Relaxed surfaces of CsSc6Te8 (P-3)

Miller indices refer to the conventional cell with roughly a = 11.2 Å, c = 4.2 Å. A slab's termination, or an adsorbate's site, needn't be the most stable one. Unless it was free, the lattice is the bulk crystal's, which may come from another functional.

A (11-20) slab with CsSc2Te4 beyond the crystal's formula (3 Cs, 14 Sc and 20 Te atoms, net moment 3.8 μB), relaxed in r2SCAN:
37
Lattice="4.2101 0 0 0 19.4453 0 0 0 31.3663" pbc="T T F"
Te 3.163 19.124 8.243
Sc 1.059 1.284 9.301
Te 3.163 3.346 9.819
Te 1.048 16.051 9.943
Cs 3.162 9.602 10.428
Sc 3.163 17.965 10.902
Sc 3.149 14.682 11.423
Te 1.059 6.447 11.527
Sc 1.056 3.518 11.901
Te 1.067 0.353 11.962
Te 1.043 12.744 12.196
Sc 3.165 6.384 13.511
Te 3.127 16.502 13.582
Te 3.156 9.309 13.926
Te 3.16 3.513 13.978
Sc 1.033 14.688 14.552
Sc 1.047 11.158 14.705
Cs 0 0 15.683
Te 1.062 6.464 15.665
Te 3.148 12.982 15.702
Sc 3.163 8.287 16.661
Sc 3.177 4.757 16.814
Te 1.055 10.136 17.441
Te 1.05 15.932 17.388
Te 1.084 2.943 17.785
Sc 1.045 13.061 17.856
Te 3.167 6.702 19.17
Te 3.143 19.092 19.404
Sc 3.154 15.927 19.465
Te 3.151 12.999 19.839
Sc 1.061 4.764 19.943
Sc 1.047 1.481 20.465
Cs 1.049 9.843 20.938
Te 3.162 3.394 21.424
Te 1.047 16.099 21.547
Sc 3.151 18.161 22.065
Te 1.047 0.321 23.123

A (11-20) slab with Sc8Te12 beyond the crystal's formula (1 Cs, 14 Sc and 20 Te atoms, net moment 1.9 μB), relaxed in r2SCAN:
35
Lattice="4.2101 0 0 0 19.4453 0 0 0 31.3663" pbc="T T F"
Te 3.161 19.019 8.244
Sc 1.057 1.199 9.269
Te 3.162 3.247 9.8
Te 1.046 15.995 10.02
Sc 3.16 17.919 10.902
Te 1.059 6.307 11.482
Sc 3.146 14.618 11.508
Te 1.064 0.295 11.949
Sc 1.055 3.477 11.87
Te 1.041 12.822 12.403
Sc 3.164 6.399 13.38
Te 3.124 16.491 13.63
Te 3.156 9.331 13.822
Te 3.16 3.488 13.943
Sc 1.031 14.719 14.678
Sc 1.048 11.09 14.769
Te 1.063 6.485 15.581
Cs 0 0 15.683
Te 3.147 12.96 15.785
Sc 3.162 8.356 16.597
Sc 3.179 4.726 16.689
Te 1.051 15.958 17.423
Te 1.054 10.114 17.544
Te 1.086 2.954 17.737
Sc 1.046 13.046 17.986
Te 3.17 6.623 18.963
Te 3.146 19.15 19.417
Sc 3.155 15.969 19.496
Sc 1.064 4.827 19.858
Te 3.151 13.138 19.884
Sc 1.05 1.527 20.465
Te 3.164 3.45 21.347
Te 1.048 16.198 21.566
Sc 3.153 18.246 22.097
Te 1.049 0.427 23.122

A (11-20) slab with Cs2Sc2Te4 beyond the crystal's formula (6 Cs, 26 Sc and 36 Te atoms, net moment 9.6 μB), relaxed in r2SCAN:
68
Lattice="4.2101 0 0 0 38.8905 0 0 0 31.3663" pbc="T T F"
Te 3.167 38.776 8.291
Sc 1.063 1.466 9.388
Te 3.169 3.52 9.948
Te 1.023 16.13 9.891
Te 1.049 35.652 9.905
Cs 1.045 28.799 10.496
Cs 3.161 9.663 10.676
Sc 3.167 37.54 10.914
Sc 3.123 17.874 11.113
Te 1.038 25.169 11.256
Sc 3.148 34.229 11.334
Sc 3.134 14.706 11.432
Te 1.015 19.857 11.488
Te 1.064 6.59 11.762
Te 1.074 0.462 12.018
Sc 1.062 3.667 12.032
Te 1.041 32.288 12.075
Te 1.035 12.776 12.287
Sc 1.011 22.566 12.306
Sc 3.147 25.515 13.304
Te 3.149 28.574 13.536
Te 3.124 35.977 13.548
Te 3.122 16.502 13.632
Sc 3.17 6.504 13.758
Te 3.167 3.607 14.099
Te 3.162 9.441 14.208
Te 3.111 22.678 14.165
Sc 1.042 30.468 14.443
Sc 1.029 34.125 14.455
Sc 1.035 14.667 14.57
Sc 1.055 11.283 14.986
Te 1.052 25.777 15.443
Te 3.143 32.309 15.468
Cs 0 0 15.683
Cs 0 19.445 15.683
Te 1.067 6.581 15.898
Te 3.158 13.113 15.924
Sc 3.155 27.608 16.38
Sc 3.175 24.224 16.797
Sc 3.181 4.765 16.911
Sc 3.169 8.423 16.923
Te 1.099 16.213 17.202
Te 1.048 29.45 17.159
Te 1.043 35.283 17.267
Sc 1.04 32.387 17.608
Te 1.088 22.389 17.734
Te 1.086 2.914 17.818
Te 1.061 10.317 17.831
Sc 1.063 13.375 18.063
Sc 3.199 16.324 19.06
Te 3.175 26.114 19.079
Te 3.169 6.602 19.291
Sc 3.148 35.223 19.335
Te 3.136 38.428 19.349
Te 3.146 32.301 19.605
Te 3.196 19.034 19.879
Sc 1.076 24.184 19.935
Sc 1.062 4.661 20.033
Te 3.172 13.722 20.11
Sc 1.087 21.017 20.254
Sc 1.043 1.351 20.452
Cs 1.05 29.228 20.691
Cs 3.165 10.091 20.87
Te 1.041 35.37 21.418
Te 3.161 3.238 21.461
Te 3.187 22.761 21.476
Sc 3.147 37.425 21.978
Te 1.043 0.114 23.075

A (11-20) slab with Sc14Te20 beyond the crystal's formula (2 Cs, 26 Sc and 36 Te atoms, net moment 5.6 μB), relaxed in r2SCAN:
64
Lattice="4.2101 0 0 0 38.8905 0 0 0 31.3663" pbc="T T F"
Te 3.171 38.337 8.314
Sc 1.067 1.089 9.31
Te 3.171 3.159 9.771
Te 1.024 16.359 9.789
Te 1.051 35.334 10.128
Sc 3.126 18.045 11.033
Sc 3.169 37.27 10.991
Sc 3.133 14.863 11.272
Te 1.067 6.298 11.38
Te 1.018 20.027 11.493
Te 1.033 25.333 11.591
Sc 3.15 33.952 11.617
Sc 1.065 3.476 11.826
Te 1.077 0.235 11.999
Te 1.032 12.988 12.123
Sc 1.01 22.677 12.406
Te 1.042 32.143 12.515
Sc 3.172 6.465 13.278
Te 3.118 16.626 13.526
Sc 3.142 25.664 13.574
Te 3.163 9.427 13.677
Te 3.126 35.836 13.725
Te 3.169 3.549 13.889
Te 3.15 28.59 13.992
Te 3.109 22.739 14.276
Sc 1.033 14.772 14.404
Sc 1.055 11.234 14.54
Sc 1.03 34.053 14.769
Sc 1.043 30.394 14.889
Te 1.067 6.602 15.477
Te 3.157 13.09 15.606
Cs 0 0 15.683
Cs 0 19.445 15.683
Te 1.053 25.801 15.76
Te 3.143 32.289 15.889
Sc 3.167 8.496 16.477
Sc 3.18 4.838 16.597
Sc 3.155 27.657 16.826
Sc 3.177 24.118 16.963
Te 1.101 16.152 17.091
Te 1.06 10.3 17.374
Te 1.041 35.341 17.478
Te 1.084 3.055 17.641
Te 1.047 29.464 17.69
Sc 1.068 13.226 17.792
Te 1.092 22.264 17.841
Sc 1.039 32.425 18.089
Te 3.168 6.748 18.851
Sc 3.201 16.213 18.96
Te 3.178 25.903 19.243
Te 3.133 38.655 19.367
Sc 3.145 35.414 19.541
Sc 1.061 4.938 19.75
Te 3.177 13.558 19.775
Te 3.193 18.863 19.873
Te 3.144 32.592 19.986
Sc 1.077 24.027 20.095
Sc 1.084 20.846 20.334
Sc 1.041 1.62 20.375
Te 3.159 3.556 21.238
Te 3.186 22.532 21.577
Te 1.039 35.731 21.595
Sc 3.143 37.801 22.056
Te 1.039 0.553 23.052

A (11-20) slab with Cs2Sc2Te8 beyond the crystal's formula (6 Cs, 26 Sc and 40 Te atoms), relaxed in r2SCAN:
72
Lattice="8.4202 0 0 0 19.4453 0 0 0 31.3663" pbc="T T F"
Te 3.155 19.229 8.126
Te 7.364 19.064 8.239
Sc 1.01 1.273 9.248
Sc 5.302 1.275 9.247
Te 3.16 3.345 9.8
Te 7.37 3.354 9.778
Te 1.13 16.099 10.015
Te 5.157 16.096 10.022
Cs 3.142 9.347 10.365
Cs 7.353 10.706 10.416
Sc 3.152 18.017 10.733
Sc 7.356 17.787 10.883
Te 1.061 6.398 11.538
Te 5.271 6.412 11.504
Sc 3.133 14.695 11.454
Te 1.039 0.348 11.899
Te 5.284 0.352 11.9
Sc 1.067 3.492 11.868
Sc 5.256 3.493 11.862
Te 1.103 12.837 12.4
Te 5.181 12.851 12.383
Sc 3.189 6.368 13.508
Sc 7.356 6.408 13.475
Te 3.111 16.512 13.606
Te 7.312 16.561 13.626
Te 7.373 3.518 13.94
Te 3.154 9.302 13.921
Te 7.366 9.348 13.856
Te 3.163 3.492 13.951
Sc 0.932 14.809 14.566
Sc 5.311 14.803 14.572
Sc 1.074 11.152 14.749
Sc 5.226 11.164 14.712
Te 5.282 6.411 15.618
Te 1.065 6.457 15.639
Cs 0 0 15.683
Cs 4.21 0 15.683
Te 3.139 13.034 15.749
Te 7.356 12.988 15.728
Sc 7.346 8.293 16.617
Sc 3.194 8.281 16.655
Sc 3.109 4.643 16.794
Sc 7.488 4.636 16.8
Te 5.266 10.143 17.446
Te 1.047 15.927 17.427
Te 5.257 15.953 17.416
Te 1.054 10.097 17.51
Te 1.108 2.885 17.741
Te 5.309 2.933 17.76
Sc 1.064 13.037 17.892
Sc 5.231 13.077 17.859
Te 3.239 6.594 18.984
Te 7.317 6.609 18.966
Sc 3.164 15.952 19.505
Sc 7.354 15.954 19.498
Te 3.136 19.094 19.467
Te 7.381 19.097 19.467
Te 7.359 13.047 19.829
Sc 5.287 4.75 19.913
Te 3.149 13.034 19.862
Sc 1.064 1.658 20.484
Sc 5.268 1.428 20.634
Cs 1.067 8.739 20.95
Cs 5.278 10.098 21.001
Te 3.263 3.349 21.344
Te 7.29 3.347 21.351
Te 1.05 16.091 21.589
Te 5.261 16.1 21.566
Sc 3.119 18.17 22.119
Sc 7.41 18.173 22.118
Te 1.056 0.381 23.127
Te 5.265 0.217 23.24

A (11-20) slab (4 Cs, 24 Sc and 32 Te atoms, net moment 9.8 μB), relaxed in r2SCAN:
60
Lattice="8.4202 0 0 0 19.4453 0 0 0 27.6067" pbc="T T F"
Te 1.019 6.516 7.988
Te 5.227 6.518 7.97
Cs 1.103 19.19 8.685
Sc 3.128 8.24 9.23
Sc 7.324 8.233 9.233
Sc 7.323 5.048 9.482
Sc 3.139 5.051 9.482
Te 5.283 15.674 9.641
Te 1.012 10.185 9.692
Te 5.23 10.207 9.669
Te 1.041 15.619 9.652
Te 1.026 3.139 10.315
Te 5.234 3.164 10.353
Sc 0.815 12.915 10.449
Sc 5.472 12.949 10.419
Sc 3.187 15.957 11.6
Te 3.12 6.813 11.715
Te 7.312 6.811 11.72
Sc 7.351 16.006 11.674
Te 7.365 18.993 11.912
Te 3.156 18.971 11.973
Te 3.149 13.08 12.219
Te 7.339 13.1 12.483
Sc 1.024 4.95 12.564
Sc 5.232 4.986 12.658
Sc 5.272 1.396 12.795
Sc 1.028 1.38 12.869
Te 3.148 3.255 13.799
Te 7.352 3.266 13.814
Cs 0 9.723 13.803
Cs 4.21 9.723 13.803
Te 1.068 16.179 13.792
Te 5.272 16.191 13.808
Sc 7.392 18.066 14.738
Sc 3.149 18.049 14.812
Sc 3.188 14.459 14.949
Sc 7.396 14.496 15.042
Te 1.081 6.345 15.124
Te 5.271 6.365 15.388
Te 5.264 0.474 15.634
Te 1.055 0.453 15.694
Sc 1.069 3.439 15.933
Te 1.108 12.634 15.886
Te 5.3 12.632 15.892
Sc 5.233 3.489 16.007
Sc 2.948 6.496 17.188
Sc 7.605 6.53 17.158
Te 3.186 16.282 17.253
Te 7.394 16.306 17.292
Te 3.191 9.239 17.937
Te 7.409 9.26 17.914
Te 3.137 3.771 17.966
Te 7.379 3.826 17.954
Sc 1.097 14.397 18.125
Sc 5.281 14.395 18.125
Sc 1.096 11.212 18.374
Sc 5.292 11.205 18.377
Cs 7.317 0.256 18.922
Te 3.193 12.927 19.637
Te 7.401 12.929 19.619

A (11-20) slab with CsSc4Te6 beyond the crystal's formula (3 Cs, 16 Sc and 22 Te atoms, net moment 5.7 μB), relaxed in r2SCAN:
41
Lattice="4.2101 0 0 0 19.4453 0 0 0 32.0874" pbc="T T F"
Te 3.153 16.888 8.432
Te 3.151 9.428 8.556
Sc 1.048 15.295 9.369
Sc 1.047 11.008 9.632
Te 3.153 13.152 10.057
Te 1.041 6.325 10.277
Cs 1.06 19.364 10.656
Sc 3.153 8.248 11.192
Sc 3.143 4.999 11.799
Te 1.055 15.974 12.095
Te 1.055 10.043 12.29
Sc 1.044 13.034 12.358
Te 1.039 3.148 12.698
Te 3.122 6.856 13.921
Sc 3.162 16.021 14.068
Te 3.155 19.022 14.153
Te 3.147 13.094 14.395
Sc 1.031 5.097 14.952
Sc 1.048 1.362 15.132
Te 3.149 3.281 15.989
Cs 0 9.723 16.044
Te 1.061 16.165 16.099
Sc 3.162 18.083 16.955
Sc 3.179 14.348 17.135
Te 1.063 6.351 17.692
Te 1.055 0.423 17.935
Sc 1.048 3.425 18.02
Te 1.088 12.59 18.166
Te 3.171 16.297 19.39
Sc 3.166 6.412 19.73
Te 3.156 9.402 19.797
Te 3.156 3.471 19.992
Sc 1.067 14.447 20.288
Sc 1.057 11.197 20.895
Cs 3.15 0.081 21.432
Te 3.169 13.121 21.81
Te 1.057 6.293 22.03
Sc 3.163 8.437 22.456
Sc 3.162 4.15 22.719
Te 1.059 10.017 23.532
Te 1.057 2.557 23.655

A (11-20) slab with Cs2Sc4Te6 beyond the crystal's formula (6 Cs, 28 Sc and 38 Te atoms, net moment 11.6 μB), relaxed in r2SCAN:
72
Lattice="4.2101 0 0 0 38.8905 0 0 0 32.0874" pbc="T T F"
Te 3.164 36.293 8.381
Te 3.161 28.816 8.609
Sc 1.059 34.712 9.345
Sc 1.057 30.41 9.666
Te 3.163 32.571 10.048
Te 1.015 6.623 10.134
Te 1.046 25.714 10.337
Cs 1.066 38.798 10.583
Cs 1.052 19.144 11.178
Sc 3.161 27.646 11.253
Sc 3.115 8.319 11.403
Sc 3.126 5.158 11.636
Te 1.006 10.289 11.838
Te 1.038 15.565 11.878
Sc 3.147 24.381 11.852
Te 1.06 35.432 12.058
Te 1.066 29.468 12.33
Sc 1.055 32.482 12.347
Te 1.026 3.249 12.464
Te 1.04 22.51 12.745
Sc 1.006 12.931 12.8
Te 3.114 6.888 13.892
Sc 3.148 15.857 13.944
Te 3.123 26.239 13.973
Sc 3.166 35.543 14.031
Te 3.158 38.576 14.064
Te 3.153 18.877 14.265
Te 3.158 32.598 14.376
Te 3.106 12.981 14.657
Sc 1.029 5.024 14.777
Sc 1.05 1.515 14.986
Sc 1.03 24.469 14.993
Sc 1.045 20.723 15.228
Te 3.154 3.36 15.999
Cs 0 9.723 16.044
Te 3.146 22.643 16.03
Cs 0 29.168 16.044
Te 1.057 16.086 16.089
Te 1.064 35.693 16.057
Sc 3.165 37.613 16.859
Sc 3.16 17.931 17.102
Sc 3.18 33.867 17.094
Sc 3.181 14.421 17.31
Te 1.104 6.464 17.43
Te 1.052 25.738 17.711
Te 1.057 0.569 17.822
Te 1.052 19.76 18.023
Sc 1.062 3.588 18.143
Sc 1.044 22.792 18.057
Te 1.087 32.097 18.115
Te 1.097 12.557 18.196
Sc 3.204 6.514 19.287
Te 3.17 35.826 19.342
Te 3.184 16.196 19.623
Sc 3.155 25.854 19.74
Te 3.144 28.868 19.757
Te 3.15 22.904 20.029
Te 3.172 3.88 20.21
Te 3.204 9.157 20.25
Sc 1.064 33.955 20.236
Sc 1.085 14.287 20.452
Sc 1.095 11.126 20.685
Sc 1.049 30.69 20.834
Cs 3.158 0.301 20.91
Cs 3.144 19.538 21.504
Te 3.164 32.622 21.75
Te 3.195 12.822 21.953
Te 1.047 25.765 22.039
Sc 3.153 27.926 22.422
Sc 3.151 23.624 22.743
Te 1.049 29.52 23.479
Te 1.046 22.042 23.706

A (11-20) slab with Cs2Sc4Te6 beyond the crystal's formula (6 Cs, 28 Sc and 38 Te atoms, net moment 11.7 μB), relaxed in r2SCAN:
72
Lattice="8.4202 0 0 0 19.4453 0 0 0 31.3663" pbc="T T F"
Te 3.162 19.167 8.18
Sc 1.36 1.513 9.42
Sc 4.971 1.514 9.414
Te 7.377 3.082 9.542
Te 3.164 3.632 9.783
Te 5.31 16.149 9.949
Te 0.99 16.151 9.947
Cs 3.162 9.615 10.416
Cs 7.369 9.662 10.432
Sc 3.161 18.007 10.926
Sc 7.369 17.842 11.267
Sc 3.145 14.767 11.415
Te 1.037 6.482 11.456
Te 5.297 6.484 11.466
Sc 7.355 14.713 11.49
Sc 5.304 3.517 11.848
Sc 1.028 3.513 11.858
Te 1.058 0.372 11.975
Te 5.286 0.373 11.968
Te 1.063 12.801 12.217
Te 5.226 12.802 12.218
Sc 3.158 6.405 13.436
Sc 7.388 6.4 13.45
Te 3.119 16.51 13.623
Te 7.328 16.455 13.752
Te 3.173 3.537 13.912
Te 7.369 3.528 13.933
Te 3.153 9.329 13.912
Te 7.366 9.333 13.918
Sc 1.072 14.661 14.627
Sc 5.193 14.666 14.633
Sc 1.042 11.172 14.725
Sc 5.258 11.17 14.724
Te 1.069 6.472 15.614
Te 5.274 6.496 15.596
Cs 0 0 15.683
Cs 4.21 0 15.683
Te 3.146 12.949 15.771
Te 7.352 12.973 15.753
Sc 3.162 8.275 16.642
Sc 7.378 8.274 16.641
Sc 3.227 4.779 16.733
Sc 7.348 4.784 16.739
Te 1.054 10.112 17.449
Te 1.051 15.917 17.433
Te 5.267 10.116 17.454
Te 5.247 15.908 17.454
Te 1.092 2.991 17.614
Te 5.301 2.935 17.744
Sc 1.033 13.045 17.916
Sc 5.262 13.04 17.93
Te 3.195 6.643 19.148
Te 7.357 6.644 19.15
Te 3.134 19.072 19.398
Te 7.363 19.073 19.391
Sc 3.116 15.928 19.518
Sc 7.392 15.932 19.508
Sc 1.065 4.732 19.876
Te 3.124 12.961 19.901
Te 7.383 12.963 19.91
Sc 5.275 4.678 19.951
Sc 1.051 1.603 20.1
Sc 5.259 1.438 20.44
Cs 1.051 9.783 20.934
Cs 5.259 9.83 20.951
Te 3.11 3.297 21.417
Te 7.43 3.294 21.419
Te 5.256 15.813 21.583
Te 1.044 16.363 21.824
Sc 7.061 17.932 21.946
Sc 3.45 17.931 21.952
Te 5.258 0.278 23.186

A (11-20) slab with Cs beyond the crystal's formula (3 Cs, 12 Sc and 16 Te atoms, net moment 5.9 μB), relaxed in r2SCAN:
31
Lattice="4.2101 0 0 0 19.4453 0 0 0 27.6067" pbc="T T F"
Te 1.016 6.549 7.974
Cs 1.055 19.143 8.864
Sc 3.118 8.253 9.246
Sc 3.125 5.08 9.471
Te 1.048 15.566 9.587
Te 1.011 10.233 9.682
Te 1.025 3.153 10.284
Sc 1.023 12.932 10.533
Te 3.11 6.802 11.725
Sc 3.157 15.909 11.656
Te 3.155 18.976 11.935
Te 3.124 13.029 12.384
Sc 1.025 4.924 12.605
Sc 1.045 1.418 12.843
Te 3.147 3.259 13.823
Cs 0 9.723 13.803
Te 1.063 16.186 13.783
Sc 3.165 18.028 14.764
Sc 3.186 14.521 15.002
Te 1.086 6.417 15.222
Te 1.056 0.47 15.672
Te 1.1 12.643 15.881
Sc 1.053 3.536 15.95
Sc 3.187 6.513 17.074
Te 3.185 16.292 17.323
Te 3.2 9.212 17.925
Te 3.162 3.879 18.02
Sc 1.085 14.365 18.136
Sc 1.092 11.193 18.361
Cs 3.155 0.303 18.743
Te 3.194 12.897 19.633
